Relaxed surfaces of Li2V3Si3O10 (C2/c)

Miller indices refer to the conventional cell with roughly a = 15.8 Å, b = 4.9 Å, c = 10.6 Å, beta = 92.7°. A slab's termination, or an adsorbate's site, needn't be the most stable one. Unless it was free, the lattice is the bulk crystal's, which may come from another functional.

A (10-1) slab with H added as an adsorbate (1 H, 16 Li, 80 O, 24 Si and 24 V atoms, net moment 25 μB), relaxed in r2SCAN+U with the first 52 atoms held:
145
Lattice="9.5795 0 0 0 18.3864 0 0 0 22.3078" pbc="T T F"
V 1.184 3.005 6.225
V 5.972 3.006 6.223
V 1.205 12.201 6.223
V 5.997 12.2 6.222
O 2.478 4.697 6.252
O 7.267 4.698 6.252
O 4.718 7.216 6.346
O 9.507 7.216 6.345
Li 1.327 8.701 6.322
Li 6.115 8.696 6.321
O 4.702 13.89 6.25
O 9.49 13.892 6.253
O 2.461 16.41 6.347
O 7.25 16.41 6.347
Li 1.062 17.893 6.324
Li 5.851 17.89 6.321
O 4.777 1.295 6.375
O 9.569 1.293 6.379
O 2.401 10.49 6.377
O 7.193 10.49 6.375
V 1.224 6 7.54
V 6.014 5.999 7.544
V 1.165 15.193 7.543
V 5.954 15.192 7.543
O 2.766 2.603 7.619
O 7.555 2.603 7.615
O 0.086 4.15 7.553
Si 3.268 4.213 7.57
O 4.875 4.15 7.553
Si 8.057 4.213 7.568
Si 3.952 7.743 7.637
Si 8.742 7.743 7.637
O 4.414 11.797 7.618
O 9.204 11.797 7.62
O 2.304 13.343 7.553
O 7.094 13.343 7.552
Si 3.911 13.407 7.568
Si 8.701 13.407 7.571
Si 3.226 16.936 7.639
Si 8.016 16.936 7.638
Si 3.865 1.343 7.71
Si 8.654 1.343 7.712
O 2.347 7.822 7.703
O 7.137 7.821 7.703
Si 3.314 10.537 7.71
Si 8.105 10.537 7.709
O 0.042 17.014 7.707
O 4.832 17.014 7.704
O 2.722 0.15 7.785
O 7.511 0.15 7.783
O 4.457 9.344 7.781
O 9.247 9.343 7.781
O 2.597 4.897 8.866
O 7.383 4.895 8.864
O 9.465 7.049 8.943
O 4.682 7.055 8.94
O 4.592 14.083 8.863
O 9.382 14.084 8.865
O 2.503 16.239 8.941
O 7.292 16.243 8.942
O 4.723 1.471 9.061
O 9.507 1.476 9.067
O 2.457 10.657 9.062
O 7.244 10.658 9.059
Li 0.888 3.347 9.17
Li 5.737 3.433 9.196
Li 1.446 12.636 9.193
Li 6.226 12.642 9.188
V 1.249 8.795 9.375
V 6.036 8.797 9.373
V 1.143 17.974 9.375
V 5.932 17.991 9.386
V 3.672 5.91 10.423
V 8.421 5.918 10.431
V 3.541 15.104 10.431
V 8.329 15.101 10.428
Li 8.563 1.998 10.644
Li 3.331 11.275 10.62
Li 8.11 11.306 10.61
Li 3.883 2.1 10.651
O 2.333 13.23 10.748
O 7.124 13.228 10.741
O 0.034 4.047 10.756
O 4.904 4.048 10.766
O 7.071 7.642 10.848
O 2.195 0.574 10.932
O 2.278 7.659 10.87
O 0.204 9.812 10.935
O 4.983 9.794 10.949
O 0.108 16.836 10.855
O 4.904 16.844 10.866
O 6.976 0.642 10.951
Si 1.031 4.133 11.979
O 2.095 5.36 11.981
O 0.331 14.55 12.018
O 5.122 14.546 12.012
O 2.068 2.873 12.1
Si 5.738 4.152 12.14
O 6.872 5.372 12.069
O 4.736 6.883 12.097
O 9.533 6.86 12.129
Si 1.473 13.359 12.098
Si 6.261 13.354 12.09
O 2.442 16.074 12.101
O 7.23 16.069 12.099
Si 1.521 1.261 12.223
O 9.494 1.371 12.248
Si 1.562 6.96 12.17
Si 6.336 6.97 12.157
V 8.41 8.715 12.234
Si 0.875 10.49 12.235
Si 5.662 10.487 12.237
O 7.27 10.556 12.242
O 0.372 12.098 12.192
O 5.158 12.095 12.177
Si 5.624 16.146 12.17
Si 0.836 16.151 12.162
Si 6.306 1.302 12.269
O 4.701 1.383 12.295
O 6.846 2.9 12.261
V 3.618 8.702 12.277
O 2.482 10.552 12.263
V 3.576 17.899 12.269
V 8.351 17.89 12.25
O 0.132 4.194 13.428
O 4.793 4.225 13.443
O 7.083 7.547 13.44
O 2.383 13.409 13.432
O 7.171 13.399 13.425
O 0.066 16.678 13.449
O 2.305 0.789 13.538
Li 3.77 5.98 13.528
Li 8.403 6.157 13.523
O 2.327 7.454 13.47
O 0.077 9.992 13.543
Li 3.448 15.215 13.506
Li 8.246 15.208 13.493
O 4.859 16.663 13.464
O 7.098 0.745 13.56
O 4.876 10.01 13.558
V 3.584 11.704 13.587
V 8.365 11.691 13.584
V 3.563 2.51 13.695
V 8.415 2.351 13.763
H 0.714 4.092 14.22

A (10-1) slab with H added as an adsorbate (1 H, 16 Li, 80 O, 24 Si and 24 V atoms, net moment 23 μB), relaxed in r2SCAN+U with the first 52 atoms held:
145
Lattice="9.5795 0 0 0 18.3864 0 0 0 22.3078" pbc="T T F"
V 1.184 3.005 6.225
V 5.972 3.006 6.223
V 1.205 12.201 6.223
V 5.997 12.2 6.222
O 2.478 4.697 6.252
O 7.267 4.698 6.252
O 4.718 7.216 6.346
O 9.507 7.216 6.345
Li 1.327 8.701 6.322
Li 6.115 8.696 6.321
O 4.702 13.89 6.25
O 9.49 13.892 6.253
O 2.461 16.41 6.347
O 7.25 16.41 6.347
Li 1.062 17.893 6.324
Li 5.851 17.89 6.321
O 4.777 1.295 6.375
O 9.569 1.293 6.379
O 2.401 10.49 6.377
O 7.193 10.49 6.375
V 1.224 6 7.54
V 6.014 5.999 7.544
V 1.165 15.193 7.543
V 5.954 15.192 7.543
O 2.766 2.603 7.619
O 7.555 2.603 7.615
O 0.086 4.15 7.553
Si 3.268 4.213 7.57
O 4.875 4.15 7.553
Si 8.057 4.213 7.568
Si 3.952 7.743 7.637
Si 8.742 7.743 7.637
O 4.414 11.797 7.618
O 9.204 11.797 7.62
O 2.304 13.343 7.553
O 7.094 13.343 7.552
Si 3.911 13.407 7.568
Si 8.701 13.407 7.571
Si 3.226 16.936 7.639
Si 8.016 16.936 7.638
Si 3.865 1.343 7.71
Si 8.654 1.343 7.712
O 2.347 7.822 7.703
O 7.137 7.821 7.703
Si 3.314 10.537 7.71
Si 8.105 10.537 7.709
O 0.042 17.014 7.707
O 4.832 17.014 7.704
O 2.722 0.15 7.785
O 7.511 0.15 7.783
O 4.457 9.344 7.781
O 9.247 9.343 7.781
O 2.588 4.895 8.863
O 7.377 4.889 8.864
O 9.464 7.049 8.942
O 4.675 7.05 8.942
O 4.59 14.086 8.863
O 9.381 14.086 8.866
O 2.503 16.244 8.944
O 7.294 16.24 8.942
O 4.728 1.464 9.058
O 9.508 1.466 9.067
O 2.456 10.658 9.061
O 7.244 10.655 9.06
Li 5.75 3.426 9.16
Li 0.958 3.458 9.182
Li 1.452 12.63 9.196
Li 6.237 12.634 9.195
V 1.244 8.795 9.379
V 6.033 8.79 9.385
V 1.141 17.983 9.38
V 5.931 17.977 9.377
V 3.639 5.917 10.432
V 8.423 5.914 10.429
V 3.542 15.104 10.431
V 8.334 15.106 10.433
Li 3.872 2.118 10.606
Li 8.645 2.121 10.626
Li 3.339 11.248 10.621
Li 8.125 11.261 10.617
O 4.856 4.039 10.701
O 0.074 4.057 10.726
O 2.327 13.242 10.751
O 7.118 13.241 10.751
O 2.203 0.604 10.949
O 7.043 7.637 10.878
O 2.287 7.664 10.864
O 0.188 9.816 10.942
O 0.113 16.846 10.868
O 4.902 16.839 10.864
O 6.969 0.567 10.958
O 4.98 9.807 10.951
Si 5.734 4.121 12.037
O 6.838 5.341 12.031
O 2.063 5.379 12.026
O 0.337 14.562 12.04
O 5.123 14.557 12.039
O 2.043 2.934 12.138
O 6.856 2.885 12.105
Si 0.92 4.188 12.086
O 4.723 6.846 12.15
O 9.525 6.89 12.086
Si 1.474 13.36 12.105
Si 6.262 13.359 12.104
O 2.454 16.092 12.104
O 7.241 16.076 12.109
Si 1.54 1.333 12.217
Si 6.307 1.291 12.236
Si 6.33 6.94 12.19
Si 1.549 6.978 12.165
Si 0.87 10.488 12.241
Si 5.66 10.491 12.244
O 0.373 12.102 12.201
O 5.159 12.101 12.194
Si 0.848 16.163 12.172
Si 5.636 16.156 12.171
O 4.699 1.412 12.267
O 9.518 1.368 12.276
V 3.622 8.694 12.283
V 8.395 8.7 12.263
O 2.478 10.548 12.259
O 7.267 10.555 12.256
V 3.591 17.915 12.258
V 8.361 17.903 12.275
O 4.811 4.066 13.37
O 9.558 4.234 13.391
O 2.392 13.411 13.434
O 7.178 13.407 13.435
O 2.401 0.929 13.539
Li 3.618 5.947 13.538
Li 8.534 6.014 13.503
O 2.295 7.507 13.463
O 7.115 7.469 13.467
Li 3.474 15.2 13.484
Li 8.265 15.194 13.489
O 0.097 16.705 13.465
O 4.875 16.702 13.457
O 7.101 0.831 13.558
V 8.395 2.52 13.59
V 3.524 2.593 13.635
O 0.075 9.999 13.553
O 4.874 10.006 13.563
V 3.577 11.693 13.593
V 8.366 11.69 13.593
H 2.718 3.433 14.875

A (10-1) slab with H added as an adsorbate (1 H, 16 Li, 80 O, 24 Si and 24 V atoms, net moment 25 μB), relaxed in r2SCAN+U with the first 52 atoms held:
145
Lattice="9.5795 0 0 0 18.3864 0 0 0 22.3078" pbc="T T F"
V 1.184 3.005 6.225
V 5.972 3.006 6.223
V 1.205 12.201 6.223
V 5.997 12.2 6.222
O 2.478 4.697 6.252
O 7.267 4.698 6.252
O 4.718 7.216 6.346
O 9.507 7.216 6.345
Li 1.327 8.701 6.322
Li 6.115 8.696 6.321
O 4.702 13.89 6.25
O 9.49 13.892 6.253
O 2.461 16.41 6.347
O 7.25 16.41 6.347
Li 1.062 17.893 6.324
Li 5.851 17.89 6.321
O 4.777 1.295 6.375
O 9.569 1.293 6.379
O 2.401 10.49 6.377
O 7.193 10.49 6.375
V 1.224 6 7.54
V 6.014 5.999 7.544
V 1.165 15.193 7.543
V 5.954 15.192 7.543
O 2.766 2.603 7.619
O 7.555 2.603 7.615
O 0.086 4.15 7.553
Si 3.268 4.213 7.57
O 4.875 4.15 7.553
Si 8.057 4.213 7.568
Si 3.952 7.743 7.637
Si 8.742 7.743 7.637
O 4.414 11.797 7.618
O 9.204 11.797 7.62
O 2.304 13.343 7.553
O 7.094 13.343 7.552
Si 3.911 13.407 7.568
Si 8.701 13.407 7.571
Si 3.226 16.936 7.639
Si 8.016 16.936 7.638
Si 3.865 1.343 7.71
Si 8.654 1.343 7.712
O 2.347 7.822 7.703
O 7.137 7.821 7.703
Si 3.314 10.537 7.71
Si 8.105 10.537 7.709
O 0.042 17.014 7.707
O 4.832 17.014 7.704
O 2.722 0.15 7.785
O 7.511 0.15 7.783
O 4.457 9.344 7.781
O 9.247 9.343 7.781
O 2.585 4.891 8.863
O 7.378 4.887 8.865
O 4.675 7.046 8.939
O 9.466 7.051 8.942
O 4.59 14.084 8.862
O 9.365 14.1 8.867
O 7.299 16.244 8.948
O 2.502 16.25 8.948
O 4.723 1.463 9.061
O 9.507 1.457 9.066
O 2.464 10.664 9.067
O 7.24 10.658 9.057
Li 0.989 3.483 9.182
Li 5.745 3.455 9.188
Li 1.466 12.635 9.233
Li 6.256 12.589 9.181
V 1.24 8.8 9.39
V 6.037 8.772 9.377
V 1.146 18.002 9.357
V 5.929 17.989 9.372
V 3.641 5.91 10.435
V 8.433 5.9 10.434
V 3.561 15.104 10.419
V 8.302 15.093 10.43
Li 3.879 2.145 10.64
Li 8.671 2.208 10.61
Li 3.414 11.064 10.63
Li 8.152 11.208 10.618
O 0.087 4.029 10.734
O 4.846 4.038 10.729
O 7.112 13.252 10.733
O 2.195 13.393 10.787
O 2.212 0.616 10.908
O 7.065 7.629 10.853
O 2.279 7.664 10.878
O 4.964 9.753 10.946
O 0.187 9.886 10.928
O 0.114 16.821 10.877
O 4.961 16.819 10.864
O 6.947 0.562 10.962
O 6.839 5.341 12.018
O 2.069 5.354 12.005
O 5.132 14.546 12.035
O 6.816 2.888 12.147
Si 5.697 4.141 12.091
Si 0.937 4.155 12.098
O 4.735 6.87 12.117
O 9.53 6.88 12.09
O 5.11 12.061 12.096
Si 6.222 13.3 12.068
O 2.507 16.076 12.075
Si 0.927 16.179 12.117
Si 1.517 1.307 12.188
Si 6.294 1.293 12.248
O 9.485 1.377 12.201
O 2.038 2.889 12.208
Si 6.343 6.941 12.167
Si 1.555 6.95 12.174
V 8.408 8.697 12.237
Si 5.656 10.461 12.223
O 7.259 10.547 12.228
Si 1.448 13.398 12.202
Si 5.664 16.142 12.185
O 7.285 16.058 12.181
V 3.61 17.911 12.225
V 8.347 17.945 12.228
O 4.687 1.372 12.289
V 3.607 8.681 12.305
Si 0.861 10.522 12.255
O 2.471 10.566 12.268
O 0.358 12.142 12.287
O 0.305 14.652 12.297
O 4.781 4.178 13.412
O 9.577 4.231 13.403
O 7.122 7.487 13.442
O 7.096 13.307 13.422
Li 8.125 14.867 13.436
O 2.211 0.673 13.511
O 7.129 0.793 13.536
Li 3.711 5.935 13.51
Li 8.526 6.007 13.507
O 2.311 7.462 13.475
O 0.075 9.959 13.54
O 2.44 13.436 13.47
Li 3.563 15.133 13.465
O 4.878 16.683 13.456
O 0.385 16.998 13.467
V 8.396 2.523 13.613
O 4.883 10.002 13.556
V 3.594 11.684 13.623
V 8.32 11.598 13.711
V 3.587 2.468 13.759
H 1.016 17.688 13.79

A (10-1) slab (16 Li, 80 O, 24 Si and 24 V atoms, net moment 24 μB), relaxed in r2SCAN+U with the first 52 atoms held:
144
Lattice="9.5795 0 0 0 18.3864 0 0 0 22.3078" pbc="T T F"
V 1.184 3.005 6.225
V 5.972 3.006 6.223
V 1.205 12.201 6.223
V 5.997 12.2 6.222
O 2.478 4.697 6.252
O 7.267 4.698 6.252
O 4.718 7.216 6.346
O 9.507 7.216 6.345
Li 1.327 8.701 6.322
Li 6.115 8.696 6.321
O 4.702 13.89 6.25
O 9.49 13.892 6.253
O 2.461 16.41 6.347
O 7.25 16.41 6.347
Li 1.062 17.893 6.324
Li 5.851 17.89 6.321
O 4.777 1.295 6.375
O 9.569 1.293 6.379
O 2.401 10.49 6.377
O 7.193 10.49 6.375
V 1.224 6 7.54
V 6.014 5.999 7.544
V 1.165 15.193 7.543
V 5.954 15.192 7.543
O 2.766 2.603 7.619
O 7.555 2.603 7.615
O 0.086 4.15 7.553
Si 3.268 4.213 7.57
O 4.875 4.15 7.553
Si 8.057 4.213 7.568
Si 3.952 7.743 7.637
Si 8.742 7.743 7.637
O 4.414 11.797 7.618
O 9.204 11.797 7.62
O 2.304 13.343 7.553
O 7.094 13.343 7.552
Si 3.911 13.407 7.568
Si 8.701 13.407 7.571
Si 3.226 16.936 7.639
Si 8.016 16.936 7.638
Si 3.865 1.343 7.71
Si 8.654 1.343 7.712
O 2.347 7.822 7.703
O 7.137 7.821 7.703
Si 3.314 10.537 7.71
Si 8.105 10.537 7.709
O 0.042 17.014 7.707
O 4.832 17.014 7.704
O 2.722 0.15 7.785
O 7.511 0.15 7.783
O 4.457 9.344 7.781
O 9.247 9.343 7.781
O 2.588 4.893 8.864
O 7.379 4.892 8.864
O 9.467 7.049 8.941
O 4.676 7.05 8.942
O 4.589 14.086 8.863
O 9.38 14.087 8.865
O 2.502 16.243 8.943
O 7.291 16.243 8.943
O 4.726 1.465 9.059
O 9.512 1.465 9.063
O 2.455 10.659 9.061
O 7.245 10.657 9.06
Li 0.941 3.442 9.193
Li 5.731 3.438 9.193
Li 1.449 12.628 9.193
Li 6.237 12.63 9.191
V 1.246 8.792 9.379
V 6.036 8.792 9.379
V 1.143 17.985 9.381
V 5.933 17.985 9.38
V 3.641 5.912 10.428
V 8.431 5.911 10.428
V 3.537 15.104 10.428
V 8.327 15.105 10.429
Li 3.84 2.067 10.615
Li 8.631 2.07 10.617
Li 3.336 11.264 10.618
Li 8.126 11.264 10.616
O 0.061 4.045 10.748
O 4.85 4.047 10.746
O 2.328 13.239 10.749
O 7.118 13.24 10.747
O 2.195 0.62 10.944
O 6.985 0.615 10.946
O 2.281 7.654 10.865
O 7.071 7.653 10.864
O 0.193 9.812 10.943
O 4.983 9.811 10.943
O 0.107 16.848 10.868
O 4.897 16.847 10.867
O 2.063 5.36 12.026
O 6.852 5.36 12.025
O 0.326 14.554 12.028
O 5.116 14.554 12.026
Si 0.92 4.167 12.099
Si 5.71 4.166 12.096
O 4.742 6.881 12.103
O 9.531 6.882 12.104
Si 1.469 13.36 12.099
Si 6.259 13.36 12.097
O 2.437 16.076 12.104
O 7.226 16.076 12.107
Si 1.516 1.297 12.241
Si 6.306 1.297 12.24
O 2.018 2.907 12.193
O 6.809 2.906 12.187
Si 1.557 6.961 12.17
Si 6.347 6.96 12.169
Si 0.872 10.49 12.239
Si 5.662 10.491 12.238
O 0.37 12.1 12.193
O 5.159 12.1 12.188
Si 0.832 16.155 12.171
Si 5.621 16.154 12.172
O 4.699 1.361 12.254
O 9.488 1.36 12.258
V 3.619 8.703 12.265
V 8.408 8.704 12.264
O 2.48 10.554 12.258
O 7.269 10.554 12.254
V 3.559 17.898 12.265
V 8.349 17.897 12.268
O 0.006 4.216 13.432
O 4.798 4.213 13.43
O 2.383 13.409 13.432
O 7.17 13.406 13.432
Li 3.721 6.002 13.484
Li 8.511 6.005 13.485
O 2.322 7.488 13.461
O 7.112 7.488 13.46
Li 3.455 15.198 13.487
Li 8.25 15.196 13.485
O 0.067 16.681 13.464
O 4.855 16.682 13.462
O 2.307 0.812 13.557
O 7.095 0.815 13.558
V 3.602 2.502 13.585
V 8.389 2.506 13.585
O 0.081 10.004 13.555
O 4.872 10.007 13.556
V 3.579 11.698 13.587
V 8.366 11.695 13.586
